Relaxed structures: Al0.25Ga0.75As0.5Sb0.5/Al0.8125Ga0.1875As0.5625Sb0.4375 on InP(001)

Each layer is strained to the substrate's lattice, and an alloy is one quasirandom cell.

A superlattice of the two layers (Al25As24Ga23Sb24), relaxed in r2SCAN:
96
Lattice="8.3226 0 0 0 8.3226 0 0 0 35.2518" pbc="T T T"
Ga 4.164 4.273 0.568
Ga 8.321 4.294 0.631
Ga 4.259 8.224 0.681
Al 8.205 8.198 0.728
Sb 2.107 4.227 2.175
Sb 6.218 4.212 2.168
As 6.216 8.242 2.165
Sb 2.1 8.264 2.184
Al 6.232 1.945 3.546
Ga 2.087 2.085 3.67
Ga 6.164 6.336 3.717
Ga 2.189 6.247 3.83
Sb 8.286 2.046 5.193
Sb 4.195 2.06 5.195
As 4.211 6.284 5.216
Sb 8.302 6.271 5.241
Ga 4.267 4.274 6.624
Ga 8.205 4.154 6.736
Ga 4.17 8.232 6.724
Ga 0.003 0.003 6.833
Sb 2.111 4.183 8.131
As 6.198 4.189 8.145
As 2.12 8.291 8.146
As 6.212 8.301 8.146
Al 6.138 2.079 9.462
Ga 6.231 6.25 9.547
Al 2.204 1.963 9.563
Ga 2.086 6.336 9.634
As 4.204 2.043 10.966
Sb 8.3 2.063 10.979
As 4.185 6.27 10.96
As 8.292 6.284 10.956
Ga 4.166 4.163 12.278
Ga 0 4.291 12.382
Ga 4.248 8.311 12.383
Al 8.206 8.207 12.481
Sb 2.119 4.198 13.901
Sb 6.208 4.189 13.894
Sb 2.111 8.292 13.913
As 6.197 8.273 13.888
Al 6.237 1.95 15.303
Ga 2.078 2.086 15.432
Ga 6.13 6.338 15.407
Ga 2.22 6.244 15.52
Sb 4.196 2.06 16.949
Sb 8.301 6.273 16.888
Sb 8.281 2.04 16.956
As 4.211 6.284 16.951
Ga 4.265 4.276 18.369
Al 8.201 4.195 18.455
Al 4.169 8.215 18.475
Al 0.002 8.278 18.565
Sb 2.106 4.208 19.879
As 6.211 4.222 19.882
As 2.112 8.242 19.877
As 6.218 8.27 19.876
Al 6.214 2.083 21.143
Al 2.111 1.949 21.244
Ga 6.222 6.252 21.343
Al 2.101 6.343 21.445
Sb 8.29 2.052 22.744
As 8.292 6.294 22.733
Sb 4.199 2.051 22.806
As 4.194 6.283 22.808
Al 8.316 4.296 24.142
Ga 4.165 4.26 24.221
Al 4.287 8.222 24.331
Al 8.21 8.208 24.27
Sb 2.052 4.221 25.766
Sb 6.266 4.2 25.768
Sb 2.064 8.278 25.768
As 6.273 8.26 25.782
Al 6.34 1.961 27.184
Al 1.957 2.085 27.296
Al 6.247 6.339 27.314
Al 2.078 6.253 27.426
As 8.271 2.046 28.729
Sb 4.187 2.059 28.712
As 4.198 6.286 28.721
As 8.286 6.271 28.717
Al 8.212 4.184 30.041
Ga 4.269 4.272 30.128
Al 8.306 8.292 30.14
Al 4.166 8.22 30.232
As 6.268 4.216 31.548
As 2.05 8.252 31.537
As 6.263 8.28 31.549
Sb 2.064 4.198 31.553
Al 6.256 2.086 32.821
Al 2.065 1.945 32.921
Ga 6.264 6.252 33.005
Al 2.059 6.345 33.099
Sb 4.194 2.051 34.425
As 4.189 6.286 34.403
As 8.294 6.284 34.447
Sb 8.288 2.063 34.482
